Relaxed surfaces of Fe3RhAl4 (P4/mmm)

Miller indices refer to the conventional cell with roughly a = 2.8 Å, c = 12.9 Å. A slab's termination, or an adsorbate's site, needn't be the most stable one. Unless it was free, the lattice is the bulk crystal's, which may come from another functional.

A (104) slab (48 Al, 36 Fe and 12 Rh atoms), relaxed in r2SCAN:
96
Lattice="5.6436 0 0 0 17.1114 0 0 0 24.9847" pbc="T T F"
Al 1.411 15.95 6.822
Al 4.233 15.95 6.822
Al 1.411 3.057 7.089
Al 4.233 3.057 7.089
Al 1.411 7.314 7.107
Al 4.233 7.314 7.107
Fe 0 0.844 7.181
Fe 2.822 0.844 7.181
Rh 0 5.189 7.192
Rh 2.822 5.189 7.192
Al 1.411 11.831 7.155
Al 4.233 11.831 7.155
Fe 0 13.984 7.366
Fe 2.822 13.984 7.366
Fe 0 9.673 7.476
Fe 2.822 9.673 7.476
Al 1.411 5.205 9.216
Al 4.233 5.205 9.216
Fe 0 15.775 9.168
Fe 2.822 15.775 9.168
Al 1.411 0.964 9.296
Al 4.233 0.964 9.296
Rh 0 3.072 9.278
Rh 2.822 3.072 9.278
Fe 0 7.302 9.312
Fe 2.822 7.302 9.312
Fe 0 11.411 9.278
Fe 2.822 11.411 9.278
Al 1.411 13.571 9.387
Al 4.233 13.571 9.387
Al 1.411 9.364 9.502
Al 4.233 9.364 9.502
Rh 0 1.117 11.418
Rh 2.822 1.117 11.418
Al 1.411 3.256 11.377
Al 4.233 3.256 11.377
Fe 0 5.358 11.392
Fe 2.822 5.358 11.392
Al 1.411 7.475 11.404
Al 4.233 7.475 11.404
Al 1.411 16.095 11.418
Al 4.233 16.095 11.418
Fe 0 9.643 11.536
Fe 2.822 9.643 11.536
Al 1.411 11.775 11.459
Al 4.233 11.775 11.459
Fe 0 13.953 11.466
Fe 2.822 13.953 11.466
Fe 0 7.827 13.448
Fe 2.822 7.827 13.448
Fe 0 3.518 13.518
Fe 2.822 3.518 13.518
Al 1.411 5.695 13.526
Al 4.233 5.695 13.526
Al 1.411 1.375 13.566
Al 4.233 1.375 13.566
Al 1.411 9.995 13.581
Al 4.233 9.995 13.581
Fe 0 12.112 13.592
Fe 2.822 12.112 13.592
Al 1.411 14.214 13.607
Al 4.233 14.214 13.607
Rh 0 16.353 13.567
Rh 2.822 16.353 13.567
Al 1.411 8.106 15.482
Al 4.233 8.106 15.482
Al 1.411 3.9 15.598
Al 4.233 3.9 15.598
Fe 0 6.059 15.707
Fe 2.822 6.059 15.707
Fe 0 10.168 15.673
Fe 2.822 10.168 15.673
Rh 0 14.399 15.707
Rh 2.822 14.399 15.707
Al 1.411 16.506 15.688
Al 4.233 16.506 15.688
Fe 0 1.696 15.816
Fe 2.822 1.696 15.816
Al 1.411 12.266 15.768
Al 4.233 12.266 15.768
Fe 0 7.798 17.509
Fe 2.822 7.798 17.509
Fe 0 3.486 17.618
Fe 2.822 3.486 17.618
Al 1.411 5.639 17.829
Al 4.233 5.639 17.829
Rh 0 12.282 17.793
Rh 2.822 12.282 17.793
Fe 0 16.626 17.804
Fe 2.822 16.626 17.804
Al 1.411 10.157 17.877
Al 4.233 10.157 17.877
Al 1.411 14.413 17.895
Al 4.233 14.413 17.895
Al 1.411 1.52 18.162
Al 4.233 1.52 18.162

A (110) slab (24 Al, 18 Fe and 6 Rh atoms), relaxed in r2SCAN:
48
Lattice="3.9906 0 0 0 12.8607 0 0 0 24.3166" pbc="T T F"
Al 2.002 4.843 7.005
Rh 0.007 6.425 7.021
Al 2.002 8.007 7.005
Al 2.001 1.604 7.19
Fe 0.006 3.197 7.235
Fe 0.006 9.653 7.235
Al 2.001 11.246 7.19
Fe 0.006 12.855 7.248
Al 0.007 4.896 9.056
Rh 2.002 6.425 9.08
Al 0.007 7.954 9.056
Al 0.007 1.641 9.228
Fe 2.002 3.275 9.166
Fe 2.002 9.575 9.166
Al 0.007 11.209 9.228
Fe 2.003 12.855 9.225
Fe 0.007 3.294 11.137
Al 2.002 4.873 11.113
Rh 0.007 6.425 11.111
Al 2.002 7.977 11.113
Fe 0.007 9.556 11.137
Al 2.003 1.655 11.153
Al 2.003 11.195 11.153
Fe 0.008 12.855 11.168
Al 0.007 1.655 13.109
Fe 2.003 3.294 13.125
Al 0.007 4.873 13.15
Al 0.007 7.977 13.15
Fe 2.003 9.556 13.125
Al 0.007 11.195 13.109
Fe 2.003 12.855 13.094
Rh 2.002 6.425 13.151
Al 2.003 1.641 15.035
Al 2.003 11.209 15.035
Fe 0.007 12.855 15.037
Fe 0.007 3.275 15.097
Fe 0.007 9.575 15.097
Al 2.002 4.896 15.206
Rh 0.007 6.425 15.183
Al 2.002 7.954 15.206
Fe 2.002 3.197 17.027
Fe 2.002 9.653 17.027
Fe 2.002 12.855 17.014
Al 0.006 1.604 17.072
Al 0.006 11.246 17.072
Rh 2.002 6.425 17.242
Al 0.007 4.843 17.257
Al 0.007 8.007 17.257

A (103) slab (40 Al, 30 Fe and 10 Rh atoms), relaxed in r2SCAN with the first 30 atoms held:
80
Lattice="5.6436 0 0 2.8218 15.3968 0 0 0 25.8381" pbc="T T F"
Al 4.233 11.323 11.026
Al 7.055 11.323 11.026
Fe 2.822 9.191 11.312
Fe 5.644 9.191 11.312
Al 1.411 7.058 11.597
Al 4.233 7.058 11.597
Fe 2.822 4.928 11.884
Fe 5.644 4.928 11.884
Al 1.411 2.817 12.183
Al 4.233 2.817 12.183
Rh 2.822 0.717 12.49
Rh 5.644 0.717 12.49
Al 4.233 14.014 12.797
Al 7.055 14.014 12.797
Fe 2.822 11.902 13.096
Fe 5.644 11.902 13.096
Al 4.233 9.772 13.383
Al 7.055 9.772 13.383
Fe 2.822 7.639 13.669
Fe 5.644 7.639 13.669
Al 1.411 5.507 13.954
Al 4.233 5.507 13.954
Fe 2.822 3.377 14.241
Fe 5.644 3.377 14.241
Al 1.411 1.265 14.54
Al 4.233 1.265 14.54
Rh 2.822 14.562 14.847
Rh 5.644 14.562 14.847
Al 4.233 12.462 15.154
Al 7.055 12.462 15.154
Al 1.411 5.909 7.329
Al 4.233 5.909 7.329
Fe 2.822 8.092 7.373
Fe 5.644 8.092 7.373
Rh 2.822 3.873 7.759
Rh 5.644 3.873 7.759
Al 1.411 1.727 7.974
Al 4.233 1.727 7.974
Fe 2.822 14.893 8.451
Fe 5.644 14.893 8.451
Al 4.233 12.745 8.582
Al 7.055 12.745 8.582
Fe 2.822 10.599 8.88
Fe 5.644 10.599 8.88
Al 4.233 8.573 9.336
Al 7.055 8.573 9.336
Fe 2.822 6.451 9.538
Fe 5.644 6.451 9.538
Al 1.411 4.357 9.752
Al 4.233 4.357 9.752
Rh 2.822 2.266 10.117
Rh 5.644 2.266 10.117
Al 1.411 0.198 10.452
Al 4.233 0.198 10.452
Fe 2.822 13.445 10.708
Fe 5.644 13.445 10.708
Fe 2.822 10.348 15.472
Fe 5.644 10.348 15.472
Al 4.233 8.221 15.677
Al 7.055 8.221 15.677
Fe 2.822 6.103 16.022
Fe 5.644 6.103 16.022
Al 1.411 3.957 16.203
Al 4.233 3.957 16.203
Fe 2.822 1.816 16.572
Fe 5.644 1.816 16.572
Al 4.233 15.109 17.027
Al 7.055 15.109 17.027
Rh 2.822 12.998 17.169
Rh 5.644 12.998 17.169
Al 4.233 11.022 17.648
Al 7.055 11.022 17.648
Fe 2.822 8.948 17.701
Fe 5.644 8.948 17.701
Al 1.411 6.854 18.113
Al 4.233 6.854 18.113
Fe 2.822 4.713 18.237
Fe 5.644 4.713 18.237
Al 1.411 2.581 18.455
Al 4.233 2.581 18.455

A (001) slab (8 Al, 6 Fe and 2 Rh atoms), relaxed in r2SCAN with the first 8 atoms held:
16
Lattice="3.9906 0 0 0 3.9906 0 0 0 25.5764" pbc="T T F"
Fe 0 0 10.416
Fe 1.995 1.995 10.416
Al 1.995 0 12.015
Al 0 1.995 12.015
Rh 0 0 13.6
Rh 1.995 1.995 13.6
Al 1.995 0 15.186
Al 0 1.995 15.186
Fe 0 0 7.108
Fe 1.995 1.995 7.108
Al 1.995 0 8.791
Al 0 1.995 8.791
Fe 0 0 16.671
Fe 1.995 1.995 16.671
Al 1.995 0 17.925
Al 0 1.995 17.925
